Relaxed point defects in OsMg15Cl26Br6 (C2/m)

Each is one defect in a periodic cell, named by the atoms that it adds and removes. Nearby atoms may have rearranged, and its site needn't be the most stable one. Unless it was free, the lattice is the bulk crystal's, which may come from another functional.

Br in place of one Os atom (Br7Cl26Mg15, charge -2, atomic moments summing to 0.8 μB), relaxed in r2SCAN+rVV10:
48
Lattice="8.4236 0 -5.9422 -4.2142 -7.3025 -5.9446 -4.2142 7.3025 -5.9446" pbc="T T T"
Br 2.707 -5.013 -13.518
Cl -0.013 -0.02 -13.162
Cl 3.109 1.772 -13.191
Cl -3.103 1.861 -13.237
Cl -0.095 3.631 -13.205
Cl -0.113 -3.657 -13.07
Cl -2.911 -2.011 -13.129
Cl 3.076 -1.732 -13.145
Mg -2.134 -0.009 -11.873
Mg 4.175 0.029 -11.856
Mg 1.002 1.876 -11.873
Mg 4.163 -3.655 -11.815
Mg 0.992 -1.854 -11.786
Mg 1.004 -5.536 -11.704
Mg -2.089 -3.711 -11.682
Cl -4.221 -0.004 -10.563
Cl -1.092 1.817 -10.494
Cl 2.06 3.645 -10.496
Cl 2.039 -3.625 -10.401
Cl -1.072 -1.814 -10.383
Br 2.056 0.037 -10.265
Br 5.328 -5.257 -10.227
Cl -1.044 6.946 -7.757
Br 7.158 -2.087 -7.606
Br -2.13 0 -7.5
Cl -2.141 -3.576 -7.319
Cl 1.025 -1.836 -7.314
Cl 4.117 0.023 -7.257
Cl -2.06 3.599 -7.334
Cl 1.064 1.82 -7.229
Mg -1.301 -5.672 -6.14
Mg -4.242 3.721 -5.983
Mg -0.994 5.4 -5.953
Mg 2.057 -3.674 -5.938
Mg -1.066 -1.893 -5.922
Mg 5.292 -1.783 -5.922
Mg 2.065 -0.049 -5.92
Mg -1.065 1.83 -5.944
Cl 0.003 -3.682 -4.64
Cl 3.111 -1.887 -4.628
Cl -3.184 -1.742 -4.601
Cl -0.063 -0.039 -4.637
Cl -3.176 1.83 -4.629
Cl 6.18 -0.023 -4.537
Cl 3.081 1.758 -4.455
Cl 0.003 3.593 -4.522
Br -3.106 5.461 -4.507
Br 0.724 0.614 -1.441

Mg in place of one Cl atom (Br6Cl25Mg16Os, charge +1), relaxed in r2SCAN+rVV10:
48
Lattice="8.4236 0 -5.9422 -4.2142 -7.3025 -5.9446 -4.2142 7.3025 -5.9446" pbc="T T T"
Mg -1.594 0.052 -15.288
Cl -3.083 -1.718 -13.385
Cl -3.068 1.694 -13.416
Cl 0.003 -3.686 -13.262
Cl 3.099 -1.813 -13.284
Cl -0.074 -0.003 -13.299
Cl 3.101 1.812 -13.28
Cl 0.008 3.684 -13.26
Cl -6.501 -0.003 -13.17
Mg 1.045 -1.944 -11.886
Mg 1.047 1.94 -11.883
Mg -2.139 -0.008 -11.762
Cl -1.073 -1.86 -10.563
Cl -4.258 0.002 -10.585
Cl -1.077 1.853 -10.569
Cl 2.092 -3.694 -10.531
Cl 2.092 3.689 -10.525
Br 5.078 -5.518 -10.371
Br 2.041 -0.003 -10.412
Br 5.077 5.522 -10.368
Br -2.098 -0.001 -7.561
Cl -2.096 -3.691 -7.345
Cl 1.101 -1.856 -7.332
Cl 4.205 -0.005 -7.315
Cl 1.097 1.849 -7.328
Cl -2.098 3.683 -7.339
Mg -1.123 -5.521 -6.026
Mg -4.232 -3.587 -5.998
Mg 2.167 -3.602 -5.974
Mg -1.021 -1.854 -6.005
Mg -4.213 -0.002 -5.992
Mg 2.128 -0.002 -5.961
Mg -1.022 1.848 -5.996
Mg -4.23 3.586 -5.989
Mg 2.157 3.603 -5.974
Mg -1.12 5.513 -6.02
Mg 5.376 -1.694 -5.921
Mg 5.367 1.7 -5.945
Os 7.998 0.002 -5.741
Cl 0.024 -3.738 -4.696
Cl -3.134 -1.818 -4.651
Cl 0.011 -0.006 -4.656
Cl 0.019 3.727 -4.681
Cl 3.23 -1.785 -4.574
Cl -3.136 1.811 -4.645
Cl 3.231 1.784 -4.58
Br -1.032 -1.782 -1.533
Br -1.028 1.781 -1.54

Mg in place of one Cl atom (Br6Cl25Mg16Os, charge -1, atomic moments summing to 1.8 μB), loosely relaxed in r2SCAN+rVV10:
48
Lattice="8.4236 0 -5.9422 -4.2142 -7.3025 -5.9446 -4.2142 7.3025 -5.9446" pbc="T T T"
Mg -2.062 -0.003 -15.091
Cl -6.081 -0.001 -13.413
Cl 0.003 -3.681 -13.252
Cl 3.142 -1.795 -13.284
Cl -3.023 -1.742 -13.323
Cl -3.023 1.739 -13.323
Cl 3.142 1.792 -13.284
Cl 0.003 3.678 -13.252
Cl -0.048 -0.002 -13.226
Mg 1.072 -1.921 -11.924
Mg 1.072 1.918 -11.925
Mg -2.077 -0.001 -11.688
Cl -4.201 -0.001 -10.559
Cl 2.106 -3.604 -10.543
Cl -1.04 -1.877 -10.522
Cl -1.04 1.875 -10.522
Cl 2.106 3.601 -10.544
Br 5.26 -5.44 -10.373
Br 2.059 -0.002 -10.407
Br 5.258 5.438 -10.374
Br -2.076 -0.001 -7.553
Cl -2.053 -3.66 -7.374
Cl 4.031 -0.001 -7.43
Cl -2.054 3.658 -7.374
Cl 1.062 -1.874 -7.342
Cl 1.061 1.872 -7.341
Mg -1.159 -5.546 -6.024
Mg -4.235 -3.689 -5.999
Mg 2.184 -3.598 -5.969
Mg -1.031 -1.883 -5.98
Mg -4.209 -0.002 -5.994
Mg 2.104 -0.001 -5.992
Mg -1.031 1.881 -5.98
Mg 2.184 3.596 -5.968
Mg -4.235 3.686 -5.999
Mg -1.159 5.544 -6.024
Mg 5.382 -1.6 -5.912
Mg 5.382 1.598 -5.91
Os 7.419 -0.002 -5.48
Cl 0.06 -3.741 -4.702
Cl -3.137 -1.812 -4.677
Cl -0.001 -0.001 -4.677
Cl -3.137 1.81 -4.677
Cl 0.059 3.739 -4.702
Cl 3.162 -1.794 -4.596
Cl 3.162 1.792 -4.595
Br -1.01 -1.889 -1.656
Br -1.009 1.885 -1.654

Mg in place of one Cl atom (Br6Cl25Mg16Os, charge -3), loosely relaxed in r2SCAN+rVV10:
48
Lattice="8.4236 0 -5.9422 -4.2142 -7.3025 -5.9446 -4.2142 7.3025 -5.9446" pbc="T T T"
Mg -0.633 -0.236 -15.869
Cl -3.074 -1.783 -13.33
Cl -6.089 0.019 -13.279
Cl -0.032 0.021 -13.313
Cl -3.061 1.827 -13.308
Cl -0.002 -3.698 -13.161
Cl 3.097 -1.693 -13.208
Cl 3.17 1.863 -13.145
Cl 0.037 3.776 -13.14
Mg 1.144 -1.934 -11.869
Mg -5.236 -1.724 -11.944
Mg -2.113 0.032 -11.902
Mg 1.075 1.951 -11.901
Mg 4.106 3.932 -11.861
Mg 4.2 -0.027 -11.846
Mg 3.529 -4.949 -11.424
Mg 1.086 5.676 -11.433
Cl -4.135 -3.529 -10.601
Cl -1.06 -1.792 -10.592
Cl -1.056 1.854 -10.582
Cl -4.107 0.033 -10.539
Br 1.964 0.055 -10.378
Cl 2.099 3.543 -10.383
Cl 2.03 -3.437 -10.258
Br -7.101 -2.051 -10.109
Br -7.006 2.054 -10.018
Br -2.121 0.055 -7.526
Cl 3.728 0.065 -7.509
Cl -1.952 -3.661 -7.343
Cl 0.954 -1.856 -7.334
Cl 0.927 1.942 -7.335
Cl -2.073 3.723 -7.265
Os 6.963 0.076 -6.219
Mg -1.067 -5.459 -6.023
Mg 2.118 -3.592 -6.017
Mg 1.941 0.003 -6.029
Mg 2.109 3.666 -5.992
Mg -1.167 -1.911 -5.927
Mg -1.108 1.911 -5.896
Mg 4.969 1.457 -5.798
Cl -0.069 -0.005 -4.697
Cl 0.126 -3.688 -4.638
Cl -3.119 -1.671 -4.564
Cl -3.193 1.874 -4.634
Cl 2.992 -1.783 -4.534
Cl 2.908 1.821 -4.53
Br -0.72 1.884 -2.035
Br -0.889 -1.912 -1.854

Mg in place of one Cl atom (Br6Cl25Mg16Os, charge -2, atomic moments summing to 0.9 μB), loosely relaxed in r2SCAN+rVV10:
48
Lattice="8.4236 0 -5.9422 -4.2142 -7.3025 -5.9446 -4.2142 7.3025 -5.9446" pbc="T T T"
Mg -0.434 0.045 -16.038
Cl -3.105 -1.783 -13.351
Cl -0.054 0.026 -13.317
Cl -3.111 1.839 -13.278
Cl -0.018 -3.71 -13.178
Cl 3.083 -1.759 -13.17
Cl -6.182 0.029 -13.227
Cl -0.012 3.744 -13.177
Cl 3.155 1.786 -13.126
Mg 1.08 -1.905 -11.876
Mg -2.126 0.014 -11.918
Mg -5.24 1.777 -11.882
Mg 1.059 1.979 -11.865
Mg 4.19 3.691 -11.853
Mg 4.178 -0.096 -11.808
Mg 3.877 -4.617 -11.672
Mg 0.908 -5.614 -11.601
Cl -1.079 -1.811 -10.596
Cl -1.066 1.843 -10.567
Cl -4.119 -0.021 -10.531
Cl -4.1 3.609 -10.521
Cl 2.094 3.71 -10.474
Cl 2.013 -3.531 -10.356
Br 1.957 0.052 -10.345
Br -7.196 -2.012 -10.188
Br -7.009 1.983 -9.94
Br -5.169 5.305 -7.623
Br -2.133 -0.035 -7.48
Cl 3.837 -0.012 -7.404
Cl 0.917 -1.899 -7.286
Cl 0.966 1.862 -7.33
Cl -2.082 3.653 -7.295
Cl -2.205 -3.756 -7.113
Os 7.055 0.305 -6.406
Mg 2.125 -3.596 -5.96
Mg 1.979 -0.027 -5.974
Mg 2.098 3.654 -6.028
Mg -1.051 5.544 -6.038
Mg -1.082 1.852 -5.916
Mg -1.174 -1.935 -5.843
Mg 5.307 -1.5 -5.793
Cl 0.072 3.758 -4.71
Cl -0.049 -0.027 -4.635
Cl -3.2 1.802 -4.634
Cl 3.099 -1.773 -4.545
Cl -3.157 -1.734 -4.482
Cl 2.963 1.832 -4.523
Br -0.987 2.094 -2.16

Mg in place of one Br atom (Br5Cl26Mg16Os, charge +1), loosely relaxed in r2SCAN+rVV10:
48
Lattice="8.4236 0 -5.9422 -4.2142 -7.3025 -5.9446 -4.2142 7.3025 -5.9446" pbc="T T T"
Br 1.057 -1.648 -16.316
Mg 0.574 1.407 -15.326
Cl 0.034 3.522 -13.377
Cl -0.002 -3.633 -13.268
Cl -3.15 -1.784 -13.288
Cl 0.019 0.081 -13.302
Cl -3.189 1.808 -13.264
Cl 3.05 1.811 -13.288
Cl 3.134 -1.83 -13.221
Cl -6.373 0.026 -13.236
Mg 1.092 -1.916 -11.862
Mg -5.231 -1.8 -11.936
Mg -2.197 0.03 -11.877
Mg 1.059 1.894 -11.747
Cl -1.046 -1.785 -10.603
Cl -1.086 1.849 -10.555
Cl 2.243 -7.164 -10.543
Cl 2.134 -3.705 -10.511
Cl -4.245 0.023 -10.52
Cl 2.114 3.734 -10.535
Br 2.102 -0.015 -10.336
Br -2.107 -0.012 -7.502
Cl -2.094 -3.686 -7.317
Cl 1.067 -1.868 -7.308
Cl 4.209 -0.009 -7.299
Cl 1.074 1.851 -7.323
Cl -2.101 3.685 -7.303
Mg -4.169 -3.783 -5.97
Mg 2.035 -3.685 -5.969
Mg 2.096 0 -5.961
Mg 5.234 1.842 -5.961
Mg -1.02 1.854 -5.959
Mg -4.195 3.662 -5.967
Mg 2.103 3.661 -5.964
Mg -1.213 -5.529 -5.934
Mg -1.041 -1.877 -5.947
Mg 5.307 -1.749 -5.94
Mg -4.196 -0.057 -5.948
Os -4.03 -6.924 -5.769
Cl 3.195 -1.874 -4.652
Cl -0.067 -3.716 -4.571
Cl -3.147 -1.923 -4.586
Cl 0.001 -0.015 -4.628
Cl -3.174 1.834 -4.639
Cl 3.159 1.828 -4.597
Cl 0.016 3.682 -4.607
Br -1.032 1.807 -1.566
Br -0.927 -1.643 -1.404

Mg in place of one Br atom (Br5Cl26Mg16Os, charge +3, atomic moments summing to 1.7 μB), loosely relaxed in r2SCAN+rVV10:
48
Lattice="8.4236 0 -5.9422 -4.2142 -7.3025 -5.9446 -4.2142 7.3025 -5.9446" pbc="T T T"
Br 1.045 -1.644 -16.335
Mg -1.124 1.772 -14.843
Cl -3.052 1.802 -13.358
Cl -0.043 3.514 -13.391
Cl 0.064 -3.604 -13.265
Cl 3.055 -1.713 -13.333
Cl -0.036 0.12 -13.342
Cl -3.083 -1.772 -13.239
Cl -6.333 0.031 -13.208
Cl 3.114 1.814 -13.236
Mg -5.145 1.79 -11.996
Mg -5.164 -1.853 -11.91
Mg 1.057 -1.833 -11.899
Mg 1.124 1.863 -11.762
Mg -2.088 -0.067 -11.733
Mg -2.119 3.705 -11.737
Cl 2.277 -7.212 -10.557
Cl 2.351 -3.823 -10.528
Cl -0.965 -1.868 -10.525
Cl -4.219 0.065 -10.546
Cl -1.043 1.842 -10.547
Cl 2.115 3.736 -10.54
Br 2.116 -0.06 -10.336
Br -2.067 -0.012 -7.505
Cl -2.034 -3.758 -7.32
Cl 1.124 -1.903 -7.278
Cl 4.238 -0.06 -7.33
Cl 1.116 1.847 -7.304
Cl -2.075 3.702 -7.281
Mg -4.168 -3.416 -6.271
Mg 5.186 1.805 -6.098
Os -4.091 -7.204 -5.952
Mg -0.982 -1.833 -5.954
Mg 5.247 -1.844 -5.971
Mg 2.116 0.007 -5.954
Mg -4.178 3.577 -5.967
Mg -4.157 0.045 -5.943
Mg -0.99 1.86 -5.95
Mg 2.13 3.633 -5.946
Cl -3.137 -1.913 -4.665
Cl -0.044 -3.749 -4.59
Cl 3.244 -1.821 -4.571
Cl 0.04 -0.013 -4.612
Cl -3.111 1.84 -4.573
Cl 3.254 1.815 -4.596
Cl 0.065 3.677 -4.563
Br -1.044 -1.804 -1.502
Br -0.936 1.783 -1.527

Mg in place of one Br atom (Br5Cl26Mg16Os, charge -1, atomic moments summing to 1.8 μB), loosely relaxed in r2SCAN+rVV10:
48
Lattice="8.4236 0 -5.9422 -4.2142 -7.3025 -5.9446 -4.2142 7.3025 -5.9446" pbc="T T T"
Br 1.058 -1.795 -16.308
Mg 1.016 1.782 -15.077
Cl -0.037 -3.677 -13.264
Cl -3.135 -1.85 -13.294
Cl 2.991 1.744 -13.286
Cl -3.176 1.811 -13.26
Cl -0.015 3.488 -13.314
Cl 3.133 -1.858 -13.219
Cl 0.017 0.031 -13.221
Mg -5.304 -1.742 -11.958
Mg 1.096 -5.521 -11.854
Mg 1.06 -1.94 -11.9
Mg -2.182 -0.008 -11.928
Mg 1.006 1.843 -11.685
Cl -1.058 -1.809 -10.589
Cl 2.032 -3.658 -10.506
Cl -4.154 -0.038 -10.549
Cl -1.121 1.829 -10.516
Cl 2.085 3.666 -10.52
Br 2.103 -0.039 -10.316
Cl -2.004 -3.517 -7.461
Br 7.277 -1.941 -7.539
Br -2.12 0.038 -7.53
Cl -2.002 7.252 -7.45
Cl 1.092 -1.843 -7.329
Cl 4.158 -0.027 -7.31
Cl 1.056 1.835 -7.331
Cl -2.106 3.653 -7.349
Mg -1.295 -5.485 -5.962
Mg 2.025 -3.7 -5.981
Mg -1.036 -1.857 -5.996
Mg -4.216 -0.093 -5.973
Mg -1.047 1.881 -5.966
Mg 2.099 3.648 -5.961
Mg -4.2 3.76 -5.972
Mg -4.065 -3.86 -5.923
Mg 5.351 -1.705 -5.899
Mg 2.109 -0.007 -5.945
Os -3.69 -6.427 -5.47
Cl 3.166 -1.915 -4.666
Cl -0.018 -0.004 -4.656
Cl -3.226 1.82 -4.704
Cl -0.025 -3.666 -4.615
Cl -3.13 -1.85 -4.625
Cl 3.114 1.826 -4.609
Cl 0 3.671 -4.639
Cl 6.159 0.025 -4.476
Br -1.123 1.796 -1.594

Mg in place of one Br atom (Br5Cl26Mg16Os, charge -3), loosely relaxed in r2SCAN+rVV10:
48
Lattice="8.4236 0 -5.9422 -4.2142 -7.3025 -5.9446 -4.2142 7.3025 -5.9446" pbc="T T T"
Mg 1.395 1.6 -15.264
Cl -0.187 -3.634 -13.258
Cl 3.057 -1.695 -13.322
Cl -3.195 -1.742 -13.187
Cl -3.126 1.798 -13.203
Cl 3.024 1.803 -13.23
Cl -0.066 3.568 -13.242
Cl -0.011 0.035 -13.138
Mg 1.105 -1.971 -11.957
Mg -2.192 -3.584 -11.842
Mg -5.366 -1.279 -11.753
Mg -2.075 -0.025 -11.802
Mg 0.996 1.856 -11.72
Os -7.28 0.52 -11.455
Cl 2.103 -3.736 -10.613
Cl -0.924 -1.878 -10.533
Cl -1.067 1.894 -10.454
Cl 2.02 3.666 -10.509
Br 2.09 -0.041 -10.317
Br 5.079 5.419 -10.287
Cl -3.77 -0.149 -10.237
Br 6.993 1.947 -7.786
Cl -1.917 -3.41 -7.584
Br 7.189 -1.938 -7.559
Br -2.063 0.096 -7.464
Cl 1.087 -1.806 -7.303
Cl 4.043 -0.023 -7.333
Cl 1.012 1.881 -7.278
Cl -2.123 3.666 -7.275
Mg -1.182 -5.359 -6.145
Mg -4 -4.538 -6.03
Mg -1.082 -1.834 -5.979
Mg -4.212 -0.142 -5.974
Mg 5.236 1.77 -5.985
Mg -4.218 3.782 -6.007
Mg 2.063 -3.651 -5.939
Mg 5.265 -1.74 -5.938
Mg 2.054 0.026 -5.892
Mg -1.104 1.96 -5.878
Cl -3.14 -1.866 -4.671
Cl -3.31 1.784 -4.7
Cl 0.019 -3.601 -4.62
Cl 3.123 -1.863 -4.622
Cl -0.058 0.03 -4.631
Cl 6.063 0.019 -4.573
Cl 3.085 1.855 -4.599
Cl -0.026 3.724 -4.582
Cl 1.947 -0.324 -1.824

Mg in place of one Br atom (Br5Cl26Mg16Os, charge +2, atomic moments summing to 0.9 μB), loosely relaxed in r2SCAN+rVV10:
48
Lattice="8.4236 0 -5.9422 -4.2142 -7.3025 -5.9446 -4.2142 7.3025 -5.9446" pbc="T T T"
Br 1.031 -1.619 -16.246
Mg -0.406 1.662 -15.311
Cl 0.012 3.498 -13.452
Cl 3.117 -1.819 -13.251
Cl -0.009 0.097 -13.339
Cl -3.06 1.802 -13.337
Cl 0.029 -3.622 -13.249
Cl -3.139 -1.774 -13.242
Cl 3.123 1.803 -13.239
Cl -6.422 0.105 -13.065
Mg 1.082 -1.885 -11.873
Mg -5.204 -1.814 -11.858
Mg -2.113 -0.009 -11.822
Mg 1.112 1.856 -11.79
Os 4.298 -7.054 -11.655
Cl -1.001 -1.825 -10.562
Cl -1.036 1.853 -10.571
Cl 2.098 3.72 -10.558
Cl 2.169 -7.235 -10.5
Cl 2.244 -3.799 -10.48
Cl -4.204 0.076 -10.523
Br 2.111 -0.051 -10.34
Br -2.086 -0.006 -7.495
Cl -2.036 -3.716 -7.326
Cl 1.089 -1.882 -7.321
Cl 4.208 -0.027 -7.328
Cl 1.083 1.866 -7.312
Cl -2.08 3.724 -7.264
Mg -4.151 -3.637 -6.131
Mg -0.903 -5.456 -6.041
Mg 5.283 -1.827 -6.024
Mg 2.088 0.001 -5.979
Mg 5.18 1.811 -6.017
Mg -4.198 3.636 -5.977
Mg 2.093 -3.647 -5.932
Mg -1.005 -1.843 -5.948
Mg -4.17 -0.011 -5.938
Mg -1.011 1.867 -5.943
Mg 2.106 3.651 -5.943
Cl 3.235 -1.861 -4.661
Cl -0.004 -3.706 -4.586
Cl -3.133 -1.946 -4.626
Cl 0.022 -0.012 -4.615
Cl -3.139 1.845 -4.595
Cl 3.183 1.806 -4.589
Cl 0.039 3.687 -4.553
Br -1.02 -1.777 -1.532
Br -1.004 1.755 -1.501

Mg in place of one Br atom (Br5Cl26Mg16Os, charge -2, atomic moments summing to 1 μB), loosely relaxed in r2SCAN+rVV10:
48
Lattice="8.4236 0 -5.9422 -4.2142 -7.3025 -5.9446 -4.2142 7.3025 -5.9446" pbc="T T T"
Br 0.997 -1.725 -16.402
Mg 1.091 2.106 -15.158
Cl -0.016 -3.706 -13.252
Cl -3.098 -1.898 -13.302
Cl -3.177 1.807 -13.259
Cl 3.134 -1.882 -13.195
Cl 0.018 -0.002 -13.167
Cl 3.003 1.738 -13.241
Cl -0.039 3.515 -13.247
Mg -5.34 -1.685 -12.007
Mg 1.031 -1.948 -11.89
Mg -2.176 -0.04 -11.944
Mg 1.199 -5.552 -11.764
Mg 0.991 1.803 -11.68
Cl -1.073 -1.829 -10.566
Cl -4.127 -0.086 -10.569
Cl 1.958 -3.623 -10.456
Cl -1.134 1.814 -10.504
Cl 2.072 3.63 -10.504
Br 2.119 -0.048 -10.295
Cl -1.863 7.15 -7.689
Br 7.223 -2.005 -7.563
Cl -1.981 -3.446 -7.54
Br -2.124 0.068 -7.53
Br 7.312 1.692 -7.5
Cl 1.109 -1.82 -7.331
Cl 4.16 -0.029 -7.279
Cl 1.059 1.825 -7.318
Cl -2.123 3.639 -7.348
Mg -1.384 -5.545 -6.076
Mg 1.997 -3.709 -5.966
Mg -1.024 -1.852 -6.022
Mg -4.219 -0.072 -5.972
Mg -1.05 1.894 -5.957
Mg 2.108 3.639 -5.951
Mg -4.216 3.751 -5.97
Mg -4.019 -3.85 -5.939
Mg 5.318 -1.747 -5.893
Mg 2.127 -0.008 -5.909
Os -3.661 -6.296 -5.34
Cl 3.134 -1.947 -4.656
Cl -0.022 0 -4.66
Cl -3.214 1.836 -4.675
Cl -0.031 -3.646 -4.642
Cl -3.104 -1.784 -4.64
Cl 3.116 1.832 -4.6
Cl -0.021 3.677 -4.642
Cl 6.102 -0.074 -4.429

Os in place of one Cl atom (Br6Cl25Mg15Os2, charge +1), loosely relaxed in r2SCAN+rVV10:
48
Lattice="8.4236 0 -5.9422 -4.2142 -7.3025 -5.9446 -4.2142 7.3025 -5.9446" pbc="T T T"
Os -0.483 -0.002 -17.265
Br 0.998 -1.752 -16.247
Br 1.004 1.742 -16.249
Os -2.05 0.014 -15.788
Cl -2.997 -1.701 -13.576
Cl -2.982 1.636 -13.62
Cl 0.065 -3.739 -13.173
Cl 3.157 -1.844 -13.218
Cl 0.107 -0.011 -13.212
Cl 3.155 1.832 -13.218
Cl 0.07 3.729 -13.171
Br 3.163 -5.627 -13.117
Br 3.159 5.618 -13.111
Mg -2.026 -0.016 -11.945
Mg 4.202 -3.557 -11.796
Mg 1.063 -1.878 -11.838
Mg 1.062 1.865 -11.839
Mg 4.199 3.545 -11.794
Mg 0.953 -5.543 -11.549
Mg 0.96 5.541 -11.531
Cl -4.178 -0.007 -10.76
Cl -1.111 -1.855 -10.595
Cl -1.117 1.835 -10.605
Cl 2.123 -3.586 -10.423
Cl 2.12 3.575 -10.42
Br 2.127 -0.005 -10.309
Br -2.126 -0.007 -7.552
Cl -2.108 7.288 -7.435
Cl -2.172 -3.692 -7.348
Cl 1.069 -1.865 -7.35
Cl 1.063 1.846 -7.349
Cl -2.176 3.675 -7.342
Cl 4.186 -0.009 -7.12
Mg -1.018 -5.562 -6.242
Mg -1.008 5.535 -6.237
Mg 2.166 -3.618 -6.013
Mg -1.035 -1.873 -6.03
Mg -1.037 1.859 -6.023
Mg 2.15 3.614 -6.018
Mg -4.193 -0.006 -5.929
Mg 2.051 -0.005 -5.934
Cl 0.008 -3.821 -4.798
Cl -0.001 3.794 -4.776
Cl -0.053 -0.009 -4.65
Cl -3.07 -1.821 -4.571
Cl -3.075 1.806 -4.568
Cl 2.985 -1.85 -4.473
Cl 2.983 1.842 -4.48

Os in place of one Cl atom (Br6Cl25Mg15Os2, charge +3, atomic moments summing to 1.6 μB), loosely relaxed in r2SCAN+rVV10:
48
Lattice="8.4236 0 -5.9422 -4.2142 -7.3025 -5.9446 -4.2142 7.3025 -5.9446" pbc="T T T"
Os -0.38 -0.001 -17.099
Br 1.086 -1.782 -16.243
Br 1.087 1.78 -16.242
Os -1.704 -0.001 -15.356
Cl -2.925 -1.636 -13.732
Cl -2.923 1.631 -13.735
Cl -0.038 -0.002 -13.437
Cl 0.017 -3.679 -13.286
Cl 3.119 -1.853 -13.255
Cl 3.12 1.851 -13.255
Cl 0.018 3.677 -13.286
Br 3.163 -5.688 -12.98
Br 3.163 5.686 -12.98
Mg 1.069 -1.916 -11.876
Mg -2.065 -0.001 -11.874
Mg 1.07 1.914 -11.875
Mg 4.234 -3.5 -11.83
Mg 4.235 3.497 -11.83
Mg 0.856 -5.344 -11.744
Mg 0.857 5.342 -11.744
Cl -4.21 -0.001 -10.83
Cl -1.094 -1.849 -10.654
Cl -1.094 1.846 -10.654
Cl 2.097 -3.655 -10.453
Cl 2.098 3.653 -10.452
Br 2.048 -0.001 -10.417
Br -2.129 -0.002 -7.593
Cl -2.194 -3.679 -7.39
Cl 1.112 -1.834 -7.357
Cl 1.112 1.831 -7.357
Cl -2.194 3.677 -7.39
Cl 4.274 -0.002 -7.037
Mg -1.058 -5.54 -6.297
Mg -1.057 5.538 -6.298
Mg -1.028 -1.845 -6.069
Mg -1.028 1.843 -6.069
Mg 2.134 -3.588 -5.999
Mg -4.188 -0.001 -5.98
Mg 2.134 3.586 -6
Mg 2.039 -0.001 -5.903
Cl -0.009 -3.828 -4.847
Cl -0.01 3.826 -4.846
Cl -3.079 -1.798 -4.593
Cl -0.052 -0.001 -4.65
Cl -3.078 1.795 -4.593
Cl 3.062 -1.859 -4.481
Cl 3.061 1.858 -4.482
Cl 2.025 -0.001 -1.505

Os in place of one Cl atom (Br6Cl25Mg15Os2, charge -1), loosely relaxed in r2SCAN+rVV10:
48
Lattice="8.4236 0 -5.9422 -4.2142 -7.3025 -5.9446 -4.2142 7.3025 -5.9446" pbc="T T T"
Os -1.591 0.282 -15.72
Cl -0.16 -0.006 -13.421
Cl -3.14 1.754 -13.404
Cl -3.158 -1.853 -13.316
Cl 3.126 -1.89 -13.292
Cl -6.33 0.003 -13.264
Cl 3.127 1.715 -13.336
Cl -0.018 -3.737 -13.201
Mg 1.011 -1.92 -11.974
Mg 0.985 1.932 -12.049
Mg -2.167 -0.011 -11.913
Mg 4.228 -3.667 -11.8
Os 3.622 7.093 -11.608
Mg 1.088 -5.627 -11.436
Mg 1.28 5.847 -11.272
Cl -1.086 -1.816 -10.6
Cl -4.211 -0.02 -10.589
Cl -1.081 1.811 -10.632
Cl 2.099 3.576 -10.598
Cl 2.091 -3.514 -10.475
Br 2 0.023 -10.501
Br 5.176 5.411 -10.481
Br -2.076 -0.013 -7.581
Cl -2.107 -3.64 -7.355
Cl 4.158 -3.63 -7.374
Cl -2.049 3.615 -7.396
Cl 1.096 -1.788 -7.348
Br 7.358 1.68 -7.302
Cl 1.094 1.815 -7.317
Cl 4.245 -0.003 -7.09
Mg -4.256 3.574 -6.12
Mg -1.079 5.508 -6.09
Mg -1.106 -5.51 -6.021
Mg 2.18 -3.612 -6.049
Mg -1.016 -1.867 -5.998
Mg -4.226 -0.024 -6.039
Mg -1.032 1.843 -6.005
Mg 2.099 3.63 -5.973
Mg 2.14 -0.013 -5.893
Cl 0.128 -3.676 -4.74
Cl -3.139 -1.717 -4.67
Cl -0.021 0.005 -4.657
Cl -3.16 1.803 -4.697
Cl -0.035 3.681 -4.644
Cl 3.119 -1.854 -4.515
Cl 3.017 1.875 -4.479
Br -2.916 -5.16 -4.262
Br -0.969 -1.968 -1.749

Os in place of one Cl atom (Br6Cl25Mg15Os2, charge -3), loosely relaxed in r2SCAN+rVV10:
48
Lattice="8.4236 0 -5.9422 -4.2142 -7.3025 -5.9446 -4.2142 7.3025 -5.9446" pbc="T T T"
Os -0.875 0.001 -16.243
Os -2.676 -0.003 -14.996
Cl -0.063 -3.572 -13.339
Cl 0.354 -0.002 -13.293
Cl -0.066 3.57 -13.339
Mg -1.988 -0.002 -12.376
Mg 1.069 -1.909 -11.985
Mg 1.07 1.908 -11.99
Mg 1.525 -5.811 -11.361
Mg 1.531 5.813 -11.37
Cl -4.068 -0.002 -10.853
Cl -1.122 -1.748 -10.75
Cl -1.121 1.746 -10.754
Cl 2.135 -3.506 -10.525
Cl 2.131 3.505 -10.527
Br -7.308 -1.845 -10.413
Br 2.141 -0.001 -10.351
Br -7.306 1.842 -10.41
Cl 0.881 -5.235 -7.555
Br -2.064 -0.001 -7.568
Cl 0.881 5.228 -7.557
Cl -2.112 -3.586 -7.398
Cl -2.112 3.582 -7.393
Cl -5.201 -1.778 -7.341
Cl 1.082 -1.761 -7.345
Cl -5.201 1.776 -7.344
Cl 1.083 1.759 -7.343
Cl 4.308 -0.005 -7.029
Mg -1.116 -5.542 -6.16
Mg -1.115 5.54 -6.162
Mg 2.133 -3.634 -6.079
Mg 2.135 3.633 -6.08
Mg -4.23 -3.696 -6.027
Mg -1.001 -1.86 -5.993
Mg -4.191 0 -5.971
Mg -1 1.857 -5.987
Mg -4.233 3.692 -6.025
Mg 2.213 -0.002 -5.826
Cl 0.003 -3.714 -4.726
Cl -3.108 -1.81 -4.675
Cl -3.109 1.809 -4.673
Cl 0.004 3.713 -4.726
Cl 2.988 -1.961 -4.568
Cl -0.02 -0.003 -4.64
Cl 2.993 1.959 -4.57
Br -1.145 -2.003 -1.643
Cl 2.258 -0.001 -1.619
Br -1.149 2 -1.638
